Relaxed structures: C2/c YNbO4(22-1) on Fd-3m Si(111)

1 cell of YNbO4(22-1) on 4 of Si(111), with [1-10] along [1-21]; the film is strained by +3.0% and +0.4% in the plane and −1.1% along its normal. The learned potential PET-MAD placed the film on the substrate, for up to three pairs of terminations. DFT then relaxed up to 6 Å on each side of the interface, with the rest of the substrate held and the rest of the film rigid, and the same atoms of each slab alone.

The strained slab of C2/c YNbO4(22-1) alone (14 Nb, 56 O and 14 Y atoms), relaxed in r2SCAN+rVV10:
84
Lattice="0 6.6516 0 -7.6806 0 0 0 0 34.56" pbc="T T F"
O -5.677 4.879 6.792
O -0.431 3.305 7.839
O -6.041 0.94 7.891
O -1.74 0.701 8.05
Nb -0.068 1.609 8.412
Nb -5.754 5.151 8.485
Y -3.971 1.579 8.644
Y -1.792 5.074 8.628
O -3.994 5.947 8.926
O -5.315 3.412 9.178
O -7.513 5.744 9.199
O -2.419 3.078 9.685
O -7.48 1.727 10.252
O -4.312 1.259 10.756
O -2.159 5.569 10.788
O -5.672 5.394 11.128
Nb -3.951 6.15 11.315
Y -5.894 3.031 11.397
Nb -2.049 3.182 11.53
Y -0.075 6.416 11.456
O -0.331 3.98 11.85
O -1.765 1.45 12.112
O -3.782 3.825 12.078
O -6.279 1.112 12.67
O -3.673 6.358 13.122
O -6.143 3.623 13.698
O -0.557 5.986 13.662
O -1.949 3.466 13.936
Nb -0.215 4.247 14.221
Y -2.153 1.043 14.344
Y -4.064 4.454 14.369
Nb -6 1.251 14.492
O -4.266 2.029 14.777
O -0.073 1.871 15.016
O -5.655 6.163 15.05
O -2.537 5.788 15.591
O -7.617 4.408 16.046
O -2.407 1.673 16.623
O -4.501 4.036 16.587
O -5.892 1.516 16.86
Nb -4.159 2.297 17.146
Y -0.327 2.504 17.293
Y -6.096 5.745 17.268
Nb -2.263 5.952 17.416
O -0.529 0.079 17.702
O -4.016 6.573 17.94
O -1.919 4.214 17.975
O -6.48 3.838 18.515
O -3.88 2.458 18.97
O -0.764 2.086 19.511
O -6.35 6.375 19.547
O -2.155 6.218 19.785
Nb -0.422 0.347 20.07
Y -4.271 0.554 20.217
Y -2.359 3.795 20.192
Nb -6.207 4.003 20.34
O -4.472 4.781 20.626
O -5.862 2.264 20.899
O -0.279 4.623 20.865
O -2.744 1.889 21.439
O -0.143 0.508 21.894
O -4.668 0.141 22.449
O -2.637 4.43 22.479
O -6.09 4.27 22.721
Nb -4.367 5.064 23.033
Y -6.348 1.839 23.106
Nb -2.466 2.095 23.244
Y -0.526 5.228 23.163
O -0.754 2.859 23.441
O -2.099 0.34 23.811
O -4.256 2.669 23.776
O -6.633 6.536 24.327
O -3.988 5.168 24.879
O -6.596 2.503 25.383
O -1.105 4.844 25.378
O -2.427 2.299 25.653
Y -2.448 0.024 25.919
Y -4.629 3.182 25.929
Nb -0.677 3.112 26.084
Nb -6.352 6.647 26.167
O -4.668 0.902 26.528
O -0.38 0.64 26.715
O -5.969 4.95 26.742
O -0.766 3.393 27.778
